Relaxed point defects in AsS (P21/c)

Each is one defect in a periodic cell, named by the atoms that it adds and removes. Nearby atoms may have rearranged, and its site needn't be the most stable one. Unless it was free, the lattice is the bulk crystal's, which may come from another functional.

P in place of one S atom (As32PS31, charge -1), loosely relaxed in r2SCAN+rVV10:
64
Lattice="-3.9226 0 8.9225 -9.2777 0 -8.9596 0 -13.5751 0" pbc="T T T"
As -7.65 -5.086 -7.33
S -9.64 -10.501 -6.751
S -7.775 -7.128 -6.381
S -9.691 -0.098 -5.805
As -9.849 -7.097 -5.529
S -7.912 -3.947 -5.414
As -10.552 -11.717 -5.096
As -9.962 -4.61 -4.796
As -5.941 -9.01 -4.201
As -5.246 -1.841 -3.914
S -7.993 -9.644 -3.566
As -6.044 -6.511 -3.496
S -6.176 -13.507 -3.136
As -9.488 -1.762 -2.699
S -8.115 -6.458 -2.635
S -4.922 -9.873 -2.401
S -11.565 -9.871 -2.315
S -6.132 -3.111 -2.26
S -3.098 -13.129 -1.957
P -9.608 -13.239 -1.68
As -8.248 -8.49 -1.656
As -1.711 -8.515 -1.597
S -5.03 -6.69 -1.493
S -11.698 -6.702 -1.4
As -5.178 -13.29 -1.132
S -3.086 -2.73 -1.031
As -11.773 -13.337 -0.872
S -9.886 -2.967 -0.838
As -12.521 -8.674 -0.676
As -5.832 -8.658 -0.747
As -5.171 -2.228 -0.438
As -11.949 -2.269 -0.285
As -7.961 -11.205 0.233
As -8.332 -0.124 0.334
As -1.355 -11.411 0.417
As -7.31 -4.9 0.602
As -0.781 -4.921 0.701
S -9.986 -10.537 0.943
S -3.426 -10.804 1.013
As -1.429 -0.333 1.156
S -8.134 -6.875 1.321
S -1.578 -6.901 1.424
As -4.916 -5.075 1.543
S -10.138 -0.246 1.713
S -3.512 -0.397 1.99
S -6.838 -10.59 2.05
S -8.251 -3.704 2.246
S -1.703 -3.733 2.367
S -5.058 -7.114 2.512
As -10.202 -11.837 2.757
As -3.687 -11.941 2.938
S -7.097 -0.219 3.166
As -7.141 -7.076 3.33
S -5.193 -3.935 3.459
As -7.783 -11.831 3.721
As -7.254 -4.572 4.056
As -3.289 -9.009 4.831
As -2.559 -1.828 5.233
S -5.348 -9.659 5.415
As -3.408 -6.509 5.545
As -6.794 -1.541 5.915
S -3.365 -13.438 5.98
S -5.494 -6.477 6.36
S -3.612 -3.056 6.798

P in place of one S atom (As32PS31, charge +1), loosely relaxed in r2SCAN+rVV10:
64
Lattice="-3.9226 0 8.9225 -9.2777 0 -8.9596 0 -13.5751 0" pbc="T T T"
S -9.592 -10.501 -6.797
S -7.54 -7.096 -6.373
As -6.35 -11.87 -6.082
P -8.324 -3.619 -5.899
S -9.698 -0.084 -5.87
As -9.66 -7.228 -5.67
As -10.536 -11.693 -5.149
As -9.918 -4.865 -4.77
As -5.924 -8.943 -4.095
As -5.405 -1.868 -3.761
S -7.996 -9.586 -3.529
As -6.061 -6.443 -3.35
S -6.204 -13.461 -3.059
As -9.543 -1.712 -2.926
As -2.988 -1.698 -2.835
S -8.16 -6.409 -2.541
S -11.513 -9.793 -2.354
S -4.959 -9.827 -2.283
S -6.326 -3.056 -2.099
S -9.701 -13.257 -1.971
S -3.118 -13.231 -1.895
As -1.749 -8.638 -1.632
As -8.302 -8.471 -1.606
S -11.85 -6.677 -1.383
S -5.09 -6.64 -1.337
As -11.788 -13.289 -1.159
As -5.199 -13.253 -1.056
S -9.819 -2.859 -1.013
S -3.258 -2.832 -0.913
As -12.557 -8.725 -0.693
As -5.909 -8.624 -0.639
As -11.876 -2.213 -0.431
As -5.312 -2.168 -0.307
As -7.926 -11.368 0.34
As -0.368 -5.18 0.323
As -1.324 -11.365 0.356
As -7.336 -4.864 0.72
S -9.99 -10.731 0.925
S -3.38 -10.72 0.951
As -8.031 -0.295 1.081
As -1.421 -0.282 1.08
S -1.403 -6.894 1.29
S -8.068 -6.881 1.386
As -11.335 -5.165 1.427
As -4.926 -4.95 1.694
S -10.122 -0.333 1.889
S -3.503 -0.33 1.907
S -6.937 -10.485 2.146
S -1.078 -3.659 2.274
S -8.334 -3.742 2.4
S -5.004 -7.018 2.609
As -3.656 -11.87 2.861
S -7.045 -0.083 3.091
As -7.102 -7.079 3.413
S -5.274 -3.851 3.609
As -7.878 -11.686 3.792
As -7.307 -4.61 4.195
As -3.291 -8.985 4.794
As -2.661 -1.908 5.078
S -5.314 -9.744 5.378
As -3.543 -6.503 5.5
S -3.502 -13.52 5.794
S -5.612 -6.581 6.333
S -3.605 -3.1 6.731

P in place of one S atom (As32PS31, atomic moments summing to 0.5 μB), loosely relaxed in r2SCAN+rVV10:
64
Lattice="-3.9226 0 8.9225 -9.2777 0 -8.9596 0 -13.5751 0" pbc="T T T"
S -9.608 -10.521 -6.742
S -7.745 -7.136 -6.395
As -6.291 -11.837 -6.069
S -9.723 -0.134 -5.857
As -9.827 -7.111 -5.558
S -7.883 -3.955 -5.447
As -10.548 -11.751 -5.117
As -9.935 -4.624 -4.833
As -5.956 -8.979 -4.152
As -5.335 -1.84 -3.844
S -8.012 -9.62 -3.541
As -6.036 -6.48 -3.446
S -6.171 -13.456 -3.107
As -9.581 -1.747 -2.936
S -8.114 -6.432 -2.605
S -4.946 -9.859 -2.354
S -11.564 -9.904 -2.314
S -6.263 -3.069 -2.214
P -9.687 -13.233 -1.928
S -3.1 -13.205 -1.914
As -8.262 -8.462 -1.635
As -1.707 -8.517 -1.601
S -11.68 -6.723 -1.404
S -5.032 -6.675 -1.44
As -5.187 -13.262 -1.092
As -11.825 -13.334 -1.023
S -9.811 -2.822 -0.971
S -3.2 -2.823 -0.997
As -12.514 -8.689 -0.683
As -5.854 -8.638 -0.704
As -11.898 -2.235 -0.353
As -5.268 -2.197 -0.406
As -7.916 -11.289 0.315
As -1.325 -11.383 0.401
As -7.306 -4.897 0.62
As -0.746 -4.94 0.671
S -9.964 -10.662 0.957
S -3.387 -10.744 1.002
As -8.01 -0.223 0.986
As -1.437 -0.316 1.086
S -8.143 -6.857 1.354
S -1.55 -6.914 1.393
As -11.536 -5.101 1.565
As -4.912 -5.08 1.571
S -10.079 -0.276 1.845
S -3.519 -0.362 1.914
S -6.89 -10.455 2.129
S -8.232 -3.674 2.26
S -1.671 -3.741 2.327
S -5.067 -7.108 2.545
As -3.679 -11.913 2.897
S -6.987 -0.074 2.989
As -7.153 -7.053 3.365
S -5.173 -3.921 3.478
As -7.797 -11.697 3.761
As -7.237 -4.55 4.071
As -3.275 -9.03 4.828
As -2.693 -1.912 5.142
S -5.337 -9.671 5.418
As -3.386 -6.531 5.538
S -3.487 -13.505 5.886
As -6.856 -1.655 6.027
S -5.476 -6.486 6.349
S -3.603 -3.126 6.796

Nb in place of one S atom (As32NbS31, charge -1, atomic moments summing to 1.3 μB), loosely relaxed in r2SCAN+rVV10:
64
Lattice="-3.9226 0 8.9225 -9.2777 0 -8.9596 0 -13.5751 0" pbc="T T T"
As -9.684 -4.699 -8.032
As -7.412 -5.049 -6.952
S -9.661 -10.482 -6.844
S -7.767 -7.086 -6.08
S -9.743 -0.041 -5.82
As -10.039 -7.099 -5.491
As -10.568 -11.631 -5.147
As -10.093 -4.806 -4.531
Nb -7.449 -5.202 -4.27
As -5.313 -1.805 -4.25
As -5.837 -9.13 -4.172
As -5.419 -6.734 -3.772
S -7.991 -9.539 -3.635
S -6.236 -0.012 -3.23
S -6.443 -3.399 -3.1
As -9.636 -1.698 -2.883
S -8.648 -6.329 -2.472
S -4.997 -9.97 -2.282
S -11.582 -9.771 -2.24
S -3.129 -13.377 -1.987
S -9.735 -13.209 -1.967
As -8.345 -8.44 -1.707
As -1.809 -8.557 -1.476
S -5.084 -6.698 -1.512
S -11.877 -6.614 -1.253
As -5.221 -13.369 -1.201
S -3.537 -3.041 -1.203
As -11.803 -13.203 -1.09
S -9.868 -2.796 -0.94
As -5.972 -8.603 -0.757
As -12.597 -8.61 -0.582
As -11.909 -2.113 -0.307
As -5.371 -2.13 -0.343
As -1.398 -11.419 0.345
As -7.887 -11.247 0.282
As -7.11 -4.896 0.555
S -9.929 -10.579 0.907
As -8.044 -0.185 0.942
S -3.451 -10.775 0.954
As -1.488 -0.318 1.153
S -7.921 -6.861 1.332
S -1.418 -6.71 1.383
As -4.67 -5.035 1.436
S -10.132 -0.193 1.761
S -3.562 -0.332 1.985
S -6.874 -10.444 2.113
S -4.741 -7.085 2.348
S -8.008 -3.702 2.253
S -1.369 -3.57 2.582
As -10.227 -11.758 2.795
As -3.695 -11.852 2.908
S -7.043 -0.06 2.963
As -6.816 -7.086 3.29
S -4.924 -3.904 3.362
As -7.827 -11.665 3.735
As -6.947 -4.604 4.017
As -3.343 -8.927 4.928
As -2.787 -1.855 5.196
S -5.369 -9.682 5.539
As -3.573 -6.425 5.684
S -3.562 -13.423 5.885
As -6.961 -1.82 5.906
S -5.671 -6.518 6.498
S -3.699 -2.995 6.893

Nb in place of one S atom (As32NbS31, charge +1, atomic moments summing to 1.5 μB), relaxed in r2SCAN+rVV10:
64
Lattice="-3.9226 0 8.9225 -9.2777 0 -8.9596 0 -13.5751 0" pbc="T T T"
As -9.496 -4.412 -8.054
S -9.696 -10.406 -7.062
S -7.646 -6.868 -6.164
As -6.399 -11.941 -6.073
S -8.923 -3.249 -6.086
S -9.785 -13.542 -6.005
As -10.605 -11.552 -5.356
Nb -6.861 -4.53 -5.355
As -9.826 -6.673 -5.331
As -5.933 -8.933 -4.185
As -9.369 -4.485 -4.236
As -5.822 -2.314 -3.655
S -7.931 -9.687 -3.548
As -6.231 -6.447 -3.363
S -6.485 -0.198 -3.211
As -3.288 -2.062 -2.944
As -9.71 -1.64 -2.934
S -4.803 -9.761 -2.436
S -11.38 -9.723 -2.392
S -8.232 -6.615 -2.383
S -3.325 -13.518 -2.172
S -9.811 -13.125 -2.082
S -11.58 -6.476 -1.759
S -6.664 -3.221 -1.816
As -8.169 -8.696 -1.535
S -5.062 -6.586 -1.427
As -5.377 -13.382 -1.289
As -11.922 -13.053 -1.341
S -3.485 -3.013 -0.926
S -10.04 -2.656 -0.948
As -12.25 -8.402 -0.811
As -5.716 -8.626 -0.728
As -12.094 -1.921 -0.471
As -5.456 -2.187 -0.229
As -1.435 -11.357 0.142
As -8.003 -11.465 0.307
S -3.499 -10.748 0.748
As -7.607 -5.104 0.821
S -10.05 -10.817 0.926
As -1.523 -0.26 0.969
As -11.129 -5.404 1.09
As -8.126 -0.387 1.065
S -8.204 -7.133 1.524
As -5.118 -5.116 1.582
S -1.518 -6.026 1.735
S -3.598 -0.287 1.807
S -10.206 -0.403 1.898
S -6.98 -10.595 2.106
S -5.054 -7.193 2.475
As -3.737 -11.8 2.717
S -8.423 -3.964 2.658
S -7.108 -0.192 3.053
As -7.057 -7.336 3.465
S -5.29 -4.039 3.543
As -7.897 -11.784 3.768
As -7.198 -4.905 4.344
As -3.221 -9.013 4.752
As -2.795 -1.836 5.026
As -3.383 -6.496 5.242
S -5.218 -9.677 5.497
S -3.609 -13.387 5.619
S -5.394 -6.442 6.269
S -3.794 -2.911 6.716
As -5.444 -8.418 7.347

Nb in place of one S atom (As32NbS31, atomic moments summing to 0.7 μB), loosely relaxed in r2SCAN+rVV10:
64
Lattice="-3.9226 0 8.9225 -9.2777 0 -8.9596 0 -13.5751 0" pbc="T T T"
S -9.632 -10.558 -7.026
S -7.704 -7.046 -6.437
S -9.963 -0.165 -6.153
As -6.327 -12.246 -6.096
As -9.79 -7.06 -5.607
S -7.856 -3.9 -5.426
As -10.535 -11.739 -5.325
As -9.911 -4.57 -4.822
As -5.98 -9.129 -4.122
As -5.092 -2.121 -3.924
S -8.038 -9.775 -3.546
As -6.084 -6.621 -3.445
S -6.075 -0.175 -3.307
As -9.647 -0.604 -2.769
S -8.175 -6.588 -2.633
S -11.55 -9.834 -2.446
S -6.103 -3.319 -2.353
S -4.994 -9.975 -2.29
S -3.065 -13.341 -2.001
As -8.339 -8.601 -1.649
As -1.67 -8.44 -1.602
S -5.106 -6.803 -1.424
S -11.644 -6.678 -1.438
As -5.172 -13.448 -1.262
As -12.61 -12.93 -1.323
S -8.906 -1.828 -1.064
S -3.137 -2.957 -0.952
As -12.451 -8.66 -0.751
As -5.957 -8.749 -0.674
As -5.251 -2.378 -0.512
Nb -10.342 -0.06 -0.345
As -12.399 -1.576 -0.179
As -1.62 -11.274 0.212
As -7.649 -11.631 0.421
As -7.263 -4.969 0.544
S -9.926 -11.306 0.725
As -0.708 -4.835 0.667
As -1.873 -0.216 0.873
S -3.55 -10.456 1.06
S -8.119 -6.916 1.294
S -1.497 -6.842 1.346
As -7.417 -0.467 1.439
As -4.867 -5.15 1.506
As -11.503 -4.989 1.554
S -3.887 -0.103 1.902
S -9.638 -0.721 2.035
S -7.113 -10.438 2.212
S -8.191 -3.765 2.192
S -1.653 -3.693 2.348
S -5.041 -7.175 2.481
As -3.743 -11.662 2.941
As -7.124 -7.122 3.305
S -5.129 -3.987 3.411
S -6.801 -13.477 3.503
As -8.015 -11.625 3.904
As -7.183 -4.633 4.005
As -3.293 -8.908 4.747
As -2.371 -1.834 5.266
S -5.346 -9.558 5.39
As -3.373 -6.421 5.526
S -3.677 0.001 5.495
As -6.682 -1.846 6.065
S -5.45 -6.388 6.361
S -3.191 -2.991 6.976

Nb in place of one S atom (As32NbS31, charge +2, atomic moments summing to 0.8 μB), relaxed in r2SCAN+rVV10:
64
Lattice="-3.9226 0 8.9225 -9.2777 0 -8.9596 0 -13.5751 0" pbc="T T T"
As -9.529 -4.343 -8.064
S -9.734 -10.383 -7.045
S -7.554 -6.747 -6.237
As -6.404 -11.979 -6.069
S -8.913 -3.24 -6.051
S -9.786 -13.525 -6.004
As -9.766 -6.679 -5.398
Nb -6.824 -4.437 -5.414
As -10.637 -11.548 -5.349
As -5.961 -8.957 -4.212
As -9.289 -4.527 -4.215
S -7.951 -9.717 -3.559
As -5.767 -2.341 -3.625
As -6.302 -6.47 -3.376
S -6.453 -0.239 -3.208
As -3.238 -2.057 -2.925
As -9.7 -1.619 -2.934
S -4.815 -9.755 -2.469
S -11.44 -9.729 -2.353
S -8.278 -6.637 -2.389
S -3.3 -13.52 -2.158
S -9.815 -13.117 -2.08
S -6.63 -3.247 -1.804
S -11.539 -6.497 -1.716
As -8.187 -8.732 -1.547
S -5.107 -6.568 -1.478
As -5.356 -13.409 -1.28
As -11.928 -13.048 -1.337
S -10.018 -2.657 -0.955
S -3.456 -3.007 -0.911
As -5.726 -8.622 -0.761
As -12.29 -8.403 -0.769
As -12.073 -1.924 -0.481
As -5.434 -2.211 -0.206
As -1.467 -11.332 0.154
As -8.023 -11.499 0.32
S -3.535 -10.733 0.747
As -7.591 -5.116 0.822
S -10.077 -10.86 0.927
As -11.118 -5.275 1.018
As -1.521 -0.241 0.97
As -8.108 -0.422 1.086
S -8.195 -7.137 1.52
As -5.106 -5.155 1.592
S -1.5 -6.019 1.704
S -3.596 -0.286 1.807
S -10.193 -0.45 1.912
S -7 -10.62 2.112
S -5.019 -7.23 2.464
As -3.762 -11.799 2.711
S -8.385 -3.989 2.686
S -7.101 -0.216 3.076
As -7.023 -7.397 3.438
S -5.292 -4.084 3.556
As -7.905 -11.809 3.781
As -7.144 -4.992 4.394
As -3.246 -9.007 4.774
As -2.784 -1.829 5.018
As -3.335 -6.487 5.284
S -5.268 -9.618 5.492
S -3.609 -13.391 5.621
S -5.347 -6.369 6.302
S -3.767 -2.924 6.709
As -5.468 -8.37 7.349

Nb in place of one S atom (As32NbS31, charge -2, atomic moments summing to 0.8 μB), loosely relaxed in r2SCAN+rVV10:
64
Lattice="-3.9226 0 8.9225 -9.2777 0 -8.9596 0 -13.5751 0" pbc="T T T"
S -9.55 -10.502 -6.851
As -7.427 -5.08 -6.94
S -7.789 -7.122 -6.082
S -9.757 -0.067 -5.841
As -10.056 -7.099 -5.459
As -10.453 -11.624 -5.136
As -10.103 -4.801 -4.527
Nb -7.487 -5.244 -4.269
As -5.288 -1.788 -4.233
As -5.81 -9.162 -4.139
As -5.409 -6.758 -3.752
S -7.967 -9.609 -3.645
S -6.206 -0.007 -3.255
S -6.48 -3.442 -3.188
As -9.616 -1.706 -2.875
S -8.668 -6.39 -2.46
S -11.613 -9.723 -2.285
S -4.969 -9.995 -2.247
S -3.149 -13.408 -1.915
S -9.713 -13.224 -1.945
As -8.335 -8.49 -1.726
As -1.834 -8.503 -1.509
S -5.081 -6.706 -1.484
S -11.904 -6.573 -1.285
S -3.536 -3.121 -1.215
As -5.238 -13.511 -1.104
As -11.785 -13.213 -1.077
S -9.875 -2.81 -0.937
As -5.966 -8.617 -0.746
As -12.616 -8.569 -0.615
As -5.398 -2.178 -0.282
As -11.914 -2.124 -0.305
As -7.847 -11.289 0.302
As -1.379 -11.391 0.357
As -7.108 -4.842 0.473
S -9.9 -10.634 0.91
As -0.421 -4.705 0.935
S -3.376 -10.651 1.024
As -7.979 -0.234 0.956
As -1.566 -0.291 1.139
S -7.915 -6.837 1.254
S -1.437 -6.708 1.407
As -4.692 -4.917 1.434
S -10.08 -0.246 1.763
S -3.621 -0.207 2.002
S -6.853 -10.484 2.142
S -8.072 -3.684 2.159
S -4.739 -6.988 2.335
S -1.385 -3.571 2.585
As -10.2 -11.822 2.806
As -3.602 -11.742 2.978
S -7.005 -0.096 2.986
As -6.834 -7.059 3.217
S -5.017 -3.84 3.379
As -7.813 -11.714 3.763
As -7.05 -4.584 3.952
As -3.38 -8.87 4.888
As -2.766 -1.847 5.192
S -5.405 -9.628 5.508
As -3.602 -6.372 5.65
S -3.535 -13.415 5.893
As -6.979 -1.875 5.958
S -5.702 -6.466 6.459
S -3.694 -2.986 6.883

Nb in place of one S atom (As32NbS31, charge +3), loosely relaxed in r2SCAN+rVV10:
64
Lattice="-3.9226 0 8.9225 -9.2777 0 -8.9596 0 -13.5751 0" pbc="T T T"
As -9.516 -4.831 -7.973
S -9.763 -10.464 -6.839
As -6.474 -11.528 -6.169
S -7.495 -7.087 -5.953
S -9.626 -3.732 -5.818
S -9.79 -0.001 -5.798
As -9.784 -7.36 -5.433
As -10.643 -11.607 -5.116
Nb -7.746 -4.915 -4.658
As -10.257 -5.151 -4.188
As -5.612 -9.144 -3.921
S -6.17 -13.525 -3.78
S -7.815 -9.542 -3.577
S -6.711 -3.146 -3.557
As -5.446 -6.678 -3.179
As -9.682 -1.546 -2.808
S -7.598 -6.32 -2.553
S -11.489 -9.649 -2.253
S -4.917 -10.09 -2.042
S -3.385 -13.51 -1.863
S -9.876 -13.09 -1.858
As -8.192 -8.445 -1.693
S -3.878 -3.249 -1.647
As -5.598 -0.047 -1.615
As -1.713 -8.609 -1.41
As -5.949 -2.609 -1.368
S -11.879 -6.473 -1.344
S -4.798 -6.929 -1.073
As -11.977 -13.172 -1.028
S -9.908 -2.709 -0.894
As -12.48 -8.514 -0.59
As -5.93 -8.8 -0.486
As -11.989 -2.11 -0.275
As -8.023 -11.129 0.312
As -1.529 -11.414 0.366
As -7.065 -4.976 0.496
As -8.334 -0.059 0.792
S -10.018 -10.34 0.899
S -3.573 -10.807 1.006
As -1.578 -0.318 1.204
S -7.912 -6.91 1.312
As -4.657 -5.016 1.486
S -1.307 -6.701 1.567
S -10.356 -13.56 1.735
As -11.065 -5.25 1.686
S -8.027 -3.708 2.077
S -3.641 -0.36 2.05
S -6.937 -10.458 2.169
S -4.796 -7.038 2.479
S -7.286 -0.006 2.944
As -3.78 -11.885 2.966
As -6.874 -7.033 3.305
S -4.999 -3.815 3.336
As -8.031 -11.556 3.766
As -7.03 -4.512 3.936
As -8.797 -1.496 4.103
As -3.348 -8.874 4.936
As -2.812 -1.8 5.218
S -5.324 -9.702 5.582
As -3.726 -6.384 5.644
As -6.894 -1.745 5.808
S -3.67 -13.416 5.927
S -5.739 -6.543 6.573
S -3.694 -3.013 6.894

N in place of one S atom (As32NS31, charge -1), loosely relaxed in r2SCAN+rVV10:
64
Lattice="-3.9226 0 8.9225 -9.2777 0 -8.9596 0 -13.5751 0" pbc="T T T"
As -7.619 -5.111 -7.355
N -9.689 -10.682 -6.842
S -7.739 -7.165 -6.428
As -6.423 -11.864 -6.097
S -9.67 -0.092 -5.908
As -9.823 -7.179 -5.61
As -10.321 -11.486 -5.387
S -7.913 -4.008 -5.422
As -9.968 -4.681 -4.828
As -5.937 -8.991 -4.112
As -5.402 -1.849 -3.789
S -7.986 -9.642 -3.505
As -6.061 -6.497 -3.398
S -6.172 -13.453 -3.04
As -9.567 -1.69 -2.927
S -8.14 -6.469 -2.568
S -11.53 -9.888 -2.371
S -4.928 -9.867 -2.309
S -6.296 -3.061 -2.128
S -9.706 -13.239 -1.957
S -3.061 -13.252 -1.927
As -8.261 -8.501 -1.593
As -1.675 -8.523 -1.597
S -11.662 -6.712 -1.427
S -5.059 -6.692 -1.392
As -11.79 -13.283 -1.112
As -5.116 -13.274 -1.039
S -3.216 -2.865 -0.993
S -9.856 -2.846 -1.017
As -12.486 -8.715 -0.706
As -5.855 -8.669 -0.655
As -11.922 -2.213 -0.406
As -5.245 -2.197 -0.338
As -7.966 -11.345 0.345
As -1.056 -11.186 0.541
As -7.352 -4.9 0.66
As -0.742 -4.942 0.672
S -10.037 -10.718 0.923
S -3.28 -10.691 0.922
As -1.327 -0.234 1.043
As -8.053 -0.27 1.06
S -8.147 -6.875 1.389
S -1.547 -6.938 1.355
As -4.94 -5.064 1.578
S -3.445 -0.302 1.836
S -10.146 -0.32 1.868
S -6.985 -10.467 2.152
S -1.682 -3.772 2.339
S -8.275 -3.7 2.318
S -5.064 -7.098 2.547
As -3.564 -11.827 2.806
S -7.079 -0.058 3.077
As -7.137 -7.071 3.394
S -5.209 -3.921 3.491
As -7.937 -11.674 3.784
As -7.254 -4.578 4.115
As -3.265 -9.009 4.793
As -2.685 -1.839 5.084
S -5.317 -9.662 5.409
As -3.376 -6.515 5.529
S -3.495 -13.458 5.835
As -6.901 -1.7 6.023
S -5.463 -6.482 6.354
S -3.617 -3.069 6.726

N in place of one S atom (As32NS31, charge +1), loosely relaxed in r2SCAN+rVV10:
64
Lattice="-3.9226 0 8.9225 -9.2777 0 -8.9596 0 -13.5751 0" pbc="T T T"
N -9.737 -11.477 -6.759
S -9.589 -13.209 -6.382
S -7.729 -7.072 -6.368
As -6.308 -11.83 -6.052
As -9.806 -6.989 -5.534
S -7.813 -3.886 -5.474
As -10.77 -11.687 -5.155
As -9.88 -4.473 -4.86
As -5.979 -8.999 -4.14
As -5.333 -1.864 -3.838
S -8.042 -9.624 -3.526
As -6.051 -6.498 -3.43
S -6.113 -13.444 -3.107
As -9.55 -1.569 -2.933
As -2.962 -1.781 -2.828
S -8.129 -6.435 -2.586
S -4.973 -9.881 -2.338
S -11.538 -9.95 -2.15
S -6.346 -3.074 -2.244
S -9.728 -13.149 -1.908
S -3.098 -13.288 -1.809
As -8.288 -8.464 -1.616
As -1.693 -8.516 -1.588
S -11.657 -6.748 -1.383
S -5.043 -6.698 -1.427
As -5.242 -13.31 -1.05
S -9.752 -2.788 -1.063
As -11.783 -13.283 -1.026
S -3.322 -2.922 -0.944
As -5.882 -8.653 -0.69
As -12.533 -8.672 -0.587
As -5.402 -2.251 -0.393
As -11.81 -2.226 -0.404
As -7.918 -11.361 0.342
As -1.334 -11.301 0.479
As -1.746 -0.223 0.526
As -7.282 -4.918 0.679
As -0.684 -4.865 0.652
S -9.968 -10.697 0.961
S -3.305 -10.537 1.128
As -8.022 -0.281 1.082
S -8.117 -6.881 1.4
S -1.539 -6.802 1.418
As -11.478 -5.062 1.549
As -4.879 -5.113 1.615
S -3.59 -0.335 1.747
S -10.098 -0.305 1.918
S -6.9 -10.478 2.133
S -8.201 -3.701 2.329
S -1.587 -3.599 2.279
S -5.03 -7.143 2.579
As -3.808 -11.924 2.828
S -7.02 -0.079 3.091
As -7.116 -7.095 3.404
S -5.141 -3.964 3.527
As -7.818 -11.669 3.798
As -7.205 -4.592 4.129
As -3.19 -9.148 4.946
As -2.701 -1.794 5.132
S -5.28 -9.752 5.482
As -3.319 -6.598 5.538
S -3.545 -13.439 5.935
S -5.424 -6.527 6.311
S -3.552 -3.082 6.748

N in place of one S atom (As32NS31, atomic moments summing to 0.6 μB), loosely relaxed in r2SCAN+rVV10:
64
Lattice="-3.9226 0 8.9225 -9.2777 0 -8.9596 0 -13.5751 0" pbc="T T T"
As -7.585 -5.056 -7.317
S -9.596 -10.506 -6.716
S -7.746 -7.081 -6.349
As -6.342 -11.934 -6.115
S -9.699 -0.093 -5.813
As -9.828 -7.02 -5.518
S -7.867 -3.892 -5.414
As -10.573 -11.718 -5.098
As -9.927 -4.52 -4.807
As -5.958 -8.994 -4.192
As -5.352 -1.863 -3.823
S -8.008 -9.643 -3.569
As -6.051 -6.505 -3.439
S -6.204 -13.478 -3.108
S -8.125 -6.475 -2.582
As -9.511 -1.35 -2.589
S -4.934 -9.888 -2.406
S -11.563 -9.883 -2.305
S -6.271 -3.067 -2.171
S -3.127 -13.18 -1.948
N -9.853 -13.41 -1.704
As -8.256 -8.52 -1.638
As -1.708 -8.5 -1.599
S -11.678 -6.7 -1.415
S -5.037 -6.723 -1.44
As -11.533 -13.271 -1.131
As -5.203 -13.247 -1.107
S -9.866 -2.944 -0.961
S -3.204 -2.781 -0.988
As -12.511 -8.659 -0.678
As -5.838 -8.702 -0.729
As -11.915 -2.296 -0.464
As -5.265 -2.167 -0.376
As -8.079 -11.506 0.132
As -1.253 -11.39 0.41
As -7.288 -4.887 0.64
As -0.701 -4.881 0.691
S -10.102 -10.85 0.846
S -3.335 -10.753 0.938
As -8.102 -0.386 0.962
As -1.369 -0.308 1.122
S -8.114 -6.851 1.365
S -1.537 -6.84 1.425
As -4.886 -5.081 1.574
S -6.994 -10.558 1.87
S -10.141 -0.419 1.9
S -3.473 -0.36 1.901
S -8.211 -3.688 2.301
S -1.636 -3.659 2.331
S -5.041 -7.114 2.542
As -3.668 -11.895 2.84
S -7.022 -0.118 2.923
As -7.121 -7.061 3.373
S -5.139 -3.933 3.488
As -7.814 -11.7 3.611
As -7.199 -4.564 4.097
As -3.278 -9.02 4.836
As -2.624 -1.775 5.168
S -5.337 -9.664 5.425
As -3.385 -6.518 5.527
S -3.478 -13.424 5.856
As -6.868 -1.633 6.021
S -5.472 -6.477 6.349
S -3.655 -3.109 6.663

Cr in place of one As atom (As31CrS32, charge +1, atomic moments summing to 3.2 μB), relaxed in r2SCAN+rVV10:
64
Lattice="-3.9226 0 8.9225 -9.2777 0 -8.9596 0 -13.5751 0" pbc="T T T"
S -7.709 -7.225 -6.468
As -6.272 -11.77 -6.055
S -9.814 -10.687 -5.922
As -9.782 -7.189 -5.619
S -10.006 -0.286 -5.572
S -7.835 -4.027 -5.545
As -9.881 -4.662 -4.918
Cr -11.048 -12.079 -4.459
As -5.822 -8.957 -4.081
As -5.344 -1.824 -3.797
S -7.861 -9.654 -3.49
As -6.011 -6.463 -3.35
S -6.123 -13.4 -3.097
S -11.38 -9.911 -3.122
As -9.517 -1.66 -3.016
As -2.958 -1.713 -2.797
S -8.101 -6.489 -2.557
S -9.784 -12.989 -2.397
S -4.817 -9.81 -2.264
S -6.346 -3.006 -2.175
S -3.043 -13.246 -1.839
As -8.189 -8.525 -1.589
S -11.518 -7.035 -1.596
As -11.824 -13.06 -1.386
S -5.02 -6.65 -1.338
As -5.151 -13.227 -1.066
As -12.254 -9.084 -1.121
S -3.298 -2.844 -0.894
S -9.748 -2.434 -0.933
As -5.798 -8.637 -0.623
As -5.358 -2.144 -0.354
As -11.862 -1.891 -0.408
As -7.798 -11.442 0.361
As -0.738 -5.046 0.595
As -7.403 -4.835 0.644
S -9.817 -10.673 0.94
As -1.177 -11.289 1.01
S -3.323 -10.62 0.966
As -8.012 -0.339 1.175
S -1.524 -7.019 1.345
As -1.582 -0.282 1.337
S -8.181 -6.825 1.357
As -11.518 -5.201 1.476
As -4.991 -4.948 1.565
S -3.782 -0.291 1.875
S -10.121 -0.248 1.94
S -6.783 -10.56 2.176
S -1.643 -3.825 2.239
S -8.344 -3.665 2.313
S -5.108 -6.998 2.498
As -3.901 -11.803 2.761
S -7.045 -0.101 3.19
As -7.178 -7.016 3.356
S -5.27 -3.845 3.505
As -7.817 -11.675 3.862
As -7.312 -4.528 4.109
As -3.359 -8.767 4.317
As -2.581 -2.022 5.047
S -5.29 -9.628 5.09
As -3.389 -6.482 5.499
S -3.498 -13.505 5.559
S -5.413 -6.618 6.441
S -3.564 -2.967 6.852
As -5.442 -8.752 7.149
